Relaxed structures from a DFT study of these cases:
- P in place of one Si atom in the top plane of the Si-terminated MnP-type RhSi(011) surface; axes b < a < c
- P in place of one Si atom 1.4 Å below the Si-terminated MnP-type RhSi(011) surface; axes b < a < c
- P in place of one Si atom 2.6 Å below the Si-terminated MnP-type RhSi(011) surface; axes b < a < c
- P in place of one Si atom 4.2 Å below the Si-terminated MnP-type RhSi(011) surface; axes b < a < c

They can include metastable forms, forms that only their symmetry keeps from distorting, and reference structures, such as a clean host or a free molecule. Many lattices were held, and may come from another functional. Learned potentials proposed many of the starting structures, and made any amorphous part.

A slab (1 P, 32 Rh and 31 Si atoms), relaxed in rev-vdW-DF2 with the first 20 atoms held:
64
Lattice="9.0261 0 0 -2.1576 8.7645 0 0 0 23.6" pbc="T T F"
Si 0.008 1.305 5.5
Si 6.682 4.062 5.5
Si 3.442 5.688 5.5
Si 1.09 8.444 5.5
Rh -0.078 3.615 6.226
Rh 4.418 3.594 6.226
Rh -1.174 7.976 6.226
Rh 3.356 7.998 6.226
Rh 2.271 1.739 6.491
Rh 6.801 1.761 6.491
Rh 1.209 6.143 6.491
Rh 5.705 6.121 6.491
Si 4.537 1.292 7.217
Si 2.185 4.05 7.217
Si -1.054 5.675 7.217
Si 5.619 8.432 7.217
Si 1.077 0.468 8.293
Si 7.751 3.225 8.293
Si 4.511 4.85 8.293
Si 2.159 7.607 8.293
Rh 1.012 2.773 9.045
Rh 5.503 2.731 9.061
Rh -0.09 7.113 9.053
Rh 4.451 7.152 9.059
Rh 3.346 0.879 9.276
Rh 7.896 0.923 9.278
Rh 2.302 5.306 9.272
Rh 6.781 5.258 9.277
Si 5.63 0.446 10.008
Si 3.267 3.193 9.998
Si 0.04 4.826 10.002
Si 6.705 7.571 9.999
Si -0.193 2.374 11.104
Si 5.601 4.004 11.111
Si 3.24 6.755 11.108
Si 0.007 8.387 11.102
Rh 2.075 1.934 11.815
Rh 6.567 1.907 11.833
Rh 0.974 6.291 11.816
Rh 5.507 6.315 11.825
Rh 4.42 0.052 12.044
Rh 8.959 0.075 12.023
Rh 7.863 4.433 12.038
Rh 3.36 4.462 12.027
Si 4.336 2.365 12.796
Si 1.109 3.989 12.797
Si -1.249 6.743 12.793
Si 4.541 8.371 12.793
Si 0.982 1.424 13.95
Si 6.826 3.122 13.982
Si 4.405 5.772 13.969
Si 1.244 7.486 13.97
Rh 7.738 0.929 14.576
Rh 3.291 1.064 14.616
Rh 2.161 5.262 14.629
Rh 6.75 5.422 14.597
Rh 0.042 3.497 14.84
Rh 4.529 3.522 14.835
Rh -1.026 7.927 14.817
Rh 3.448 7.883 14.828
Si 5.553 1.435 15.342
Si -0.058 5.83 15.339
Si 5.729 7.439 15.328
P 2.279 3.033 15.468

A slab (1 P, 32 Rh and 31 Si atoms), relaxed in rev-vdW-DF2 with the first 20 atoms held:
64
Lattice="9.0261 0 0 -2.1576 8.7645 0 0 0 23.6" pbc="T T F"
Si 0.008 1.305 5.5
Si 6.682 4.062 5.5
Si 3.442 5.688 5.5
Si 1.09 8.444 5.5
Rh -0.078 3.615 6.226
Rh 4.418 3.594 6.226
Rh -1.174 7.976 6.226
Rh 3.356 7.998 6.226
Rh 2.271 1.739 6.491
Rh 6.801 1.761 6.491
Rh 1.209 6.143 6.491
Rh 5.705 6.121 6.491
Si 4.537 1.292 7.217
Si 2.185 4.05 7.217
Si -1.054 5.675 7.217
Si 5.619 8.432 7.217
Si 1.077 0.468 8.293
Si 7.751 3.225 8.293
Si 4.511 4.85 8.293
Si 2.159 7.607 8.293
Rh 5.501 2.733 9.055
Rh 1.019 2.768 9.054
Rh -0.087 7.115 9.057
Rh 4.453 7.152 9.055
Rh 3.343 0.881 9.284
Rh 7.894 0.924 9.274
Rh 2.307 5.303 9.28
Rh 6.784 5.261 9.281
Si 5.631 0.444 10
Si 3.266 3.186 10.011
Si 0.042 4.829 9.997
Si 6.706 7.579 10.006
Si -0.19 2.375 11.094
Si 5.601 4.003 11.104
Si 3.248 6.756 11.108
Si 0.014 8.385 11.105
Rh 6.572 1.907 11.819
Rh 0.983 6.292 11.825
Rh 5.514 6.314 11.825
Rh 2.055 1.925 11.868
Rh 4.425 0.056 12.036
Rh 8.967 0.074 12.037
Rh 7.866 4.43 12.033
Rh 3.371 4.453 12.031
Si 4.346 2.36 12.805
Si 1.112 4.012 12.782
Si -1.243 6.741 12.792
Si 4.545 8.373 12.795
P 0.997 1.394 14.002
Si 6.826 3.117 13.96
Si 4.413 5.781 13.967
Si 1.257 7.494 13.973
Rh 7.772 0.927 14.584
Rh 3.306 1.041 14.618
Rh 2.15 5.306 14.585
Rh 6.763 5.427 14.594
Rh 0.036 3.487 14.808
Rh 4.567 3.532 14.836
Rh -1.03 7.933 14.82
Rh 3.474 7.894 14.838
Si 5.555 1.439 15.336
Si -0.046 5.816 15.337
Si 2.3 3.063 15.385
Si 5.73 7.423 15.352

A slab (1 P, 32 Rh and 31 Si atoms), relaxed in rev-vdW-DF2 with the first 20 atoms held:
64
Lattice="9.0261 0 0 -2.1576 8.7645 0 0 0 23.6" pbc="T T F"
Si 0.008 1.305 5.5
Si 6.682 4.062 5.5
Si 3.442 5.688 5.5
Si 1.09 8.444 5.5
Rh -0.078 3.615 6.226
Rh 4.418 3.594 6.226
Rh -1.174 7.976 6.226
Rh 3.356 7.998 6.226
Rh 2.271 1.739 6.491
Rh 6.801 1.761 6.491
Rh 1.209 6.143 6.491
Rh 5.705 6.121 6.491
Si 4.537 1.292 7.217
Si 2.185 4.05 7.217
Si -1.054 5.675 7.217
Si 5.619 8.432 7.217
Si 1.077 0.468 8.293
Si 7.751 3.225 8.293
Si 4.511 4.85 8.293
Si 2.159 7.607 8.293
Rh 5.502 2.733 9.053
Rh 1.016 2.764 9.067
Rh -0.087 7.115 9.06
Rh 4.453 7.148 9.059
Rh 3.347 0.877 9.283
Rh 7.896 0.921 9.287
Rh 2.302 5.302 9.285
Rh 6.784 5.265 9.275
Si 5.636 0.439 9.989
Si 3.266 3.197 9.985
Si 0.037 4.824 10.007
Si 6.706 7.575 10.008
Si -0.188 2.366 11.122
Si 5.62 4.009 11.085
Si 3.253 6.744 11.114
Si 0.008 8.378 11.111
Rh 0.992 6.286 11.836
Rh 5.512 6.309 11.836
Rh 2.094 1.923 11.864
Rh 6.555 1.909 11.85
Rh 4.435 0.061 12.022
Rh 8.959 0.076 12.044
Rh 3.385 4.418 12.044
Rh 7.864 4.43 12.04
P 4.344 2.345 12.776
Si 1.099 3.989 12.823
Si -1.244 6.739 12.811
Si 4.543 8.361 12.821
Si 0.954 1.4 14
Si 6.858 3.108 13.996
Si 4.409 5.796 13.985
Si 1.237 7.486 13.98
Rh 3.319 1.053 14.517
Rh 7.728 0.921 14.616
Rh 2.149 5.299 14.603
Rh 6.75 5.422 14.597
Rh 4.568 3.515 14.759
Rh -1.029 7.916 14.841
Rh 0.03 3.497 14.873
Rh 3.45 7.884 14.853
Si 5.541 1.438 15.379
Si 2.302 3.045 15.361
Si -0.047 5.822 15.362
Si 5.728 7.429 15.371

A slab (1 P, 32 Rh and 31 Si atoms), relaxed in rev-vdW-DF2 with the first 20 atoms held:
64
Lattice="9.0261 0 0 -2.1576 8.7645 0 0 0 23.6" pbc="T T F"
Si 0.008 1.305 5.5
Si 6.682 4.062 5.5
Si 3.442 5.688 5.5
Si 1.09 8.444 5.5
Rh -0.078 3.615 6.226
Rh 4.418 3.594 6.226
Rh -1.174 7.976 6.226
Rh 3.356 7.998 6.226
Rh 2.271 1.739 6.491
Rh 6.801 1.761 6.491
Rh 1.209 6.143 6.491
Rh 5.705 6.121 6.491
Si 4.537 1.292 7.217
Si 2.185 4.05 7.217
Si -1.054 5.675 7.217
Si 5.619 8.432 7.217
Si 1.077 0.468 8.293
Si 7.751 3.225 8.293
Si 4.511 4.85 8.293
Si 2.159 7.607 8.293
Rh 1.018 2.766 9.054
Rh 5.505 2.756 9.083
Rh -0.087 7.111 9.058
Rh 4.457 7.149 9.054
Rh 3.355 0.876 9.282
Rh 7.894 0.924 9.282
Rh 2.312 5.302 9.283
Rh 6.787 5.251 9.304
Si 5.634 0.437 10.007
Si 3.253 3.185 9.996
Si 0.052 4.82 10.004
Si 6.709 7.574 10.002
Si -0.176 2.357 11.114
P 5.628 3.977 11.114
Si 3.254 6.749 11.11
Si 0.018 8.37 11.115
Rh 2.089 1.92 11.83
Rh 6.576 1.92 11.848
Rh 0.99 6.272 11.838
Rh 5.522 6.282 11.825
Rh 4.439 0.041 12.037
Rh 8.959 0.06 12.033
Rh 3.405 4.435 12.027
Rh 7.853 4.426 12.022
Si 4.34 2.335 12.833
Si 1.122 3.979 12.802
Si -1.24 6.733 12.818
Si 4.55 8.358 12.807
Si 0.99 1.383 13.985
Si 6.85 3.092 14.014
Si 4.429 5.772 13.992
Si 1.249 7.48 13.987
Rh 7.753 0.907 14.6
Rh 3.329 1.022 14.616
Rh 2.162 5.292 14.58
Rh 6.769 5.406 14.61
Rh 0.046 3.485 14.842
Rh 4.579 3.52 14.842
Rh 3.473 7.865 14.84
Rh -1.014 7.899 14.851
Si 5.556 1.417 15.365
Si 2.31 3.039 15.357
Si -0.027 5.803 15.359
Si 5.744 7.418 15.362
